Relaxed structures from a DFT study of WOCl adsorbed on W(110)

They can include metastable forms and reference structures, such as a clean host or a free molecule. Learned potentials proposed many of the starting structures, and made any amorphous part.

A slab (ClOW65), relaxed in rev-vdW-DF2 with the first 32 atoms held:
67
Lattice="10.9878 0 0 -3.6626 10.3594 0 0 0 22.5" pbc="T T F"
W 0 0 6
W 2.747 0 6
W 5.494 0 6
W 8.241 0 6
W -0.916 2.59 6
W 1.831 2.59 6
W 4.578 2.59 6
W 7.325 2.59 6
W -1.831 5.18 6
W 0.916 5.18 6
W 3.663 5.18 6
W 6.41 5.18 6
W -2.747 7.769 6
W 0 7.769 6
W 2.747 7.769 6
W 5.494 7.769 6
W 0.916 1.295 8.243
W 3.663 1.295 8.243
W 6.41 1.295 8.243
W 9.156 1.295 8.243
W 0 3.885 8.243
W 2.747 3.885 8.243
W 5.494 3.885 8.243
W 8.241 3.885 8.243
W -0.916 6.475 8.243
W 1.831 6.475 8.243
W 4.578 6.475 8.243
W 7.325 6.475 8.243
W -1.831 9.064 8.243
W 0.916 9.064 8.243
W 3.663 9.064 8.243
W 6.41 9.064 8.243
W 4.561 2.563 10.448
W -2.727 7.794 10.448
W 8.239 0.001 10.488
W 10.982 0.006 10.49
W 1.824 2.592 10.49
W 7.319 2.595 10.497
W 10.058 2.599 10.498
W 0.914 5.181 10.488
W 3.665 5.174 10.494
W 6.4 5.186 10.485
W 9.149 5.183 10.497
W 0.008 7.764 10.49
W 2.768 7.754 10.504
W 5.5 7.769 10.494
W -0.914 10.358 10.495
W 1.839 10.353 10.489
W 3.665 1.296 12.635
W 5.478 3.849 12.648
W 2.73 3.88 12.644
W 7.353 6.5 12.648
W -1.833 9.061 12.635
W 6.408 9.082 12.644
W 0.912 1.297 12.656
W 6.413 1.274 12.652
W 9.152 1.294 12.653
W -0.001 3.888 12.653
W -0.895 6.477 12.652
W 1.829 6.471 12.661
W 0.917 9.063 12.66
W 3.665 9.067 12.661
W 8.246 3.881 12.787
W 4.545 6.497 12.897
W 6.36 5.214 14.621
O 4.844 6.284 14.85
Cl 8.195 3.917 15.414

A slab (ClOW65), relaxed in rev-vdW-DF2 with the first 32 atoms held:
67
Lattice="10.9878 0 0 -3.6626 10.3594 0 0 0 22.5" pbc="T T F"
W 0 0 6
W 2.747 0 6
W 5.494 0 6
W 8.241 0 6
W -0.916 2.59 6
W 1.831 2.59 6
W 4.578 2.59 6
W 7.325 2.59 6
W -1.831 5.18 6
W 0.916 5.18 6
W 3.663 5.18 6
W 6.41 5.18 6
W -2.747 7.769 6
W 0 7.769 6
W 2.747 7.769 6
W 5.494 7.769 6
W 0.916 1.295 8.243
W 3.663 1.295 8.243
W 6.41 1.295 8.243
W 9.156 1.295 8.243
W 0 3.885 8.243
W 2.747 3.885 8.243
W 5.494 3.885 8.243
W 8.241 3.885 8.243
W -0.916 6.475 8.243
W 1.831 6.475 8.243
W 4.578 6.475 8.243
W 7.325 6.475 8.243
W -1.831 9.064 8.243
W 0.916 9.064 8.243
W 3.663 9.064 8.243
W 6.41 9.064 8.243
W 5.47 0.011 10.514
W 1.831 2.557 10.468
W 4.553 2.576 10.482
W 7.326 2.585 10.483
W 10.069 2.591 10.481
W -1.825 5.178 10.482
W 0.915 5.184 10.479
W 3.686 5.193 10.484
W 6.426 5.209 10.451
W -2.741 7.774 10.495
W 0.005 7.772 10.492
W 2.76 7.763 10.504
W 5.489 7.771 10.502
W -0.917 10.349 10.484
W 4.573 10.356 10.492
W 7.317 10.351 10.496
W 0.923 1.295 12.627
W 2.66 3.91 12.622
W 5.57 3.881 12.611
W 7.335 6.471 12.624
W 6.459 1.285 12.657
W 9.155 1.292 12.658
W -0.032 3.892 12.66
W 8.278 3.876 12.66
W -0.913 6.48 12.66
W 1.796 6.481 12.656
W 3.664 9.05 12.663
W -1.814 9.083 12.654
W 0.91 9.076 12.666
W 6.408 9.058 12.658
W 4.564 6.431 12.797
W 3.681 1.327 12.931
W 4.13 3.664 14.642
O 3.874 1.81 14.85
Cl 4.39 5.915 15.44

A slab (ClOW65), relaxed in rev-vdW-DF2 with the first 32 atoms held:
67
Lattice="10.9878 0 0 -3.6626 10.3594 0 0 0 22.5" pbc="T T F"
W 0 0 6
W 2.747 0 6
W 5.494 0 6
W 8.241 0 6
W -0.916 2.59 6
W 1.831 2.59 6
W 4.578 2.59 6
W 7.325 2.59 6
W -1.831 5.18 6
W 0.916 5.18 6
W 3.663 5.18 6
W 6.41 5.18 6
W -2.747 7.769 6
W 0 7.769 6
W 2.747 7.769 6
W 5.494 7.769 6
W 0.916 1.295 8.243
W 3.663 1.295 8.243
W 6.41 1.295 8.243
W 9.156 1.295 8.243
W 0 3.885 8.243
W 2.747 3.885 8.243
W 5.494 3.885 8.243
W 8.241 3.885 8.243
W -0.916 6.475 8.243
W 1.831 6.475 8.243
W 4.578 6.475 8.243
W 7.325 6.475 8.243
W -1.831 9.064 8.243
W 0.916 9.064 8.243
W 3.663 9.064 8.243
W 6.41 9.064 8.243
W 2.777 7.808 10.431
W 5.487 0.011 10.491
W 8.244 0.006 10.492
W 1.826 2.595 10.513
W 4.557 2.603 10.5
W 7.31 2.593 10.492
W 10.054 2.569 10.463
W 0.906 5.164 10.492
W 3.661 5.185 10.494
W 6.407 5.178 10.49
W 9.152 5.169 10.491
W -2.731 7.757 10.498
W 0.013 7.77 10.49
W 5.512 7.768 10.492
W -3.655 10.352 10.494
W -0.913 10.355 10.483
W 0.914 1.228 12.641
W 9.144 1.288 12.64
W 1.905 6.571 12.609
W 3.672 9.071 12.626
W 3.647 1.286 12.659
W 6.399 1.299 12.657
W -0.072 3.844 12.668
W 5.45 3.885 12.663
W 8.223 3.884 12.65
W 4.624 6.479 12.658
W 7.333 6.466 12.67
W -1.821 9.038 12.666
W 0.898 9.091 12.667
W 6.411 9.061 12.663
W 2.716 3.887 12.786
W -0.898 6.436 12.772
O 1.295 3.803 14.338
W 0.818 5.65 14.637
Cl 0.596 6.977 16.462
